Relaxed structures: LuHOSe

Films of LuHOSe with (100) faces were cut to different thicknesses. Each has the bulk's composition, and bare surfaces. Indices refer to the conventional cell of the ordered crystal (P21/m). The in-plane lattice was held at the bulk's, and all atoms relaxed.

The (100) surface of LuHOSe (P21/m), 5.1 Å film, relaxed in HSE06 (VASP):
8
Lattice="3.9369 0 0 0 6.3772 0 0 0 16.6215" pbc="T T F"
H 2.953 4.274 6.487
Se 2.953 0.794 6.632
O 2.953 3.867 7.365
Lu 0.984 2.46 7.76
Lu 2.953 5.64 8.861
O 0.984 4.232 9.256
Se 0.984 0.928 9.99
H 0.984 3.825 10.134

The (100) surface of LuHOSe (P21/m), 5.1 Å film, relaxed in PBEsol (VASP):
8
Lattice="3.877 0 0 0 6.2978 0 0 0 16.6215" pbc="T T F"
H 2.908 4.323 6.513
Se 2.908 0.745 6.642
O 2.908 3.813 7.355
Lu 0.969 2.438 7.739
Lu 2.908 5.561 8.882
O 0.969 4.186 9.267
Se 0.969 0.956 9.979
H 0.969 3.676 10.109

The (100) surface of LuHOSe (P21/m), 5.1 Å film, relaxed in r2SCAN (VASP):
8
Lattice="3.9299 0 0 0 6.3389 0 0 0 16.6215" pbc="T T F"
H 2.947 4.242 6.489
Se 2.947 0.779 6.632
O 2.947 3.836 7.371
Lu 0.982 2.445 7.763
Lu 2.947 5.606 8.859
O 0.982 4.215 9.251
Se 0.982 0.933 9.989
H 0.982 3.809 10.132

The (100) surface of LuHOSe (P21/m), 10.1 Å film, relaxed in HSE06 (VASP):
16
Lattice="3.9369 0 0 0 6.3772 0 0 0 21.6919" pbc="T T F"
H 2.953 4.405 6.466
Se 2.953 0.758 6.672
O 2.953 3.863 7.27
Lu 0.984 2.491 7.645
Lu 2.953 5.524 8.932
O 0.984 4.277 9.09
Se 0.984 1.037 9.949
H 0.984 4.017 10.029
H 2.953 1.755 11.663
Se 2.953 4.735 11.743
O 2.953 1.495 12.601
Lu 0.984 0.248 12.76
Lu 2.953 3.281 14.047
O 0.984 1.909 14.422
Se 0.984 5.014 15.02
H 0.984 1.367 15.226

The (100) surface of LuHOSe (P21/m), 10.1 Å film, relaxed in PBEsol (VASP):
16
Lattice="3.877 0 0 0 6.2978 0 0 0 21.6919" pbc="T T F"
H 2.908 4.436 6.517
Se 2.908 0.724 6.698
O 2.908 3.813 7.284
Lu 0.969 2.465 7.668
Lu 2.908 5.451 8.955
O 0.969 4.219 9.121
Se 0.969 1.043 9.963
H 0.969 3.963 10.08
H 2.908 1.738 11.612
Se 2.908 4.657 11.728
O 2.908 1.481 12.571
Lu 0.969 0.249 12.737
Lu 2.908 3.235 14.024
O 0.969 1.887 14.407
Se 0.969 4.976 14.994
H 0.969 1.264 15.174

The (100) surface of LuHOSe (P21/m), 10.1 Å film, relaxed in r2SCAN (VASP):
16
Lattice="3.9299 0 0 0 6.3389 0 0 0 21.6919" pbc="T T F"
H 2.947 4.389 6.479
Se 2.947 0.752 6.676
O 2.947 3.843 7.284
Lu 0.982 2.483 7.657
Lu 2.947 5.501 8.935
O 0.982 4.268 9.091
Se 0.982 1.055 9.959
H 0.982 4.001 10.031
H 2.947 1.736 11.661
Se 2.947 4.682 11.733
O 2.947 1.469 12.601
Lu 0.982 0.237 12.757
Lu 2.947 3.255 14.035
O 0.982 1.895 14.408
Se 0.982 4.985 15.016
H 0.982 1.349 15.213

The (100) surface of LuHOSe (P21/m), 15.2 Å film, relaxed in HSE06 (VASP):
24
Lattice="3.9369 0 0 0 6.3772 0 0 0 26.7623" pbc="T T F"
H 2.953 4.425 6.449
Se 2.953 0.747 6.646
O 2.953 3.861 7.238
Lu 0.984 2.491 7.6
Lu 2.953 5.51 8.919
O 0.984 4.263 9.069
Se 0.984 1.034 9.896
H 0.984 3.996 10.006
H 2.953 1.814 11.607
Se 2.953 4.727 11.753
O 2.953 1.494 12.524
Lu 0.984 0.27 12.665
Lu 2.953 3.175 14.097
O 0.984 1.95 14.238
Se 0.984 5.095 15.009
H 0.984 1.63 15.156
H 2.953 5.826 16.757
Se 2.953 2.411 16.866
O 2.953 5.558 17.693
Lu 0.984 4.312 17.844
Lu 2.953 0.953 19.162
O 0.984 5.961 19.524
Se 0.984 2.697 20.116
H 0.984 5.396 20.313

The (100) surface of LuHOSe (P21/m), 15.2 Å film, relaxed in PBEsol (VASP):
24
Lattice="3.877 0 0 0 6.2978 0 0 0 26.7623" pbc="T T F"
H 2.908 4.445 6.525
Se 2.908 0.708 6.697
O 2.908 3.806 7.28
Lu 0.969 2.46 7.65
Lu 2.908 5.434 8.965
O 0.969 4.203 9.127
Se 0.969 1.037 9.938
H 0.969 3.939 10.083
H 2.908 1.786 11.574
Se 2.908 4.654 11.759
O 2.908 1.483 12.517
Lu 0.969 0.266 12.678
Lu 2.908 3.136 14.084
O 0.969 1.918 14.246
Se 0.969 5.046 15.003
H 0.969 1.616 15.189
H 2.908 5.76 16.679
Se 2.908 2.365 16.824
O 2.908 5.497 17.636
Lu 0.969 4.265 17.797
Lu 2.908 0.941 19.112
O 0.969 5.894 19.483
Se 0.969 2.693 20.065
H 0.969 5.254 20.237

The (100) surface of LuHOSe (P21/m), 15.2 Å film, relaxed in r2SCAN (VASP):
24
Lattice="3.9299 0 0 0 6.3389 0 0 0 26.7623" pbc="T T F"
H 2.947 4.412 6.471
Se 2.947 0.73 6.658
O 2.947 3.834 7.254
Lu 0.982 2.476 7.607
Lu 2.947 5.474 8.934
O 0.982 4.243 9.078
Se 0.982 1.046 9.907
H 0.982 3.965 10.014
H 2.947 1.816 11.613
Se 2.947 4.68 11.753
O 2.947 1.482 12.529
Lu 0.982 0.269 12.658
Lu 2.947 3.155 14.104
O 0.982 1.942 14.233
Se 0.982 5.083 15.01
H 0.982 1.608 15.15
H 2.947 5.798 16.748
Se 2.947 2.378 16.855
O 2.947 5.519 17.685
Lu 0.982 4.289 17.828
Lu 2.947 0.948 19.155
O 0.982 5.929 19.508
Se 0.982 2.693 20.104
H 0.982 5.35 20.292
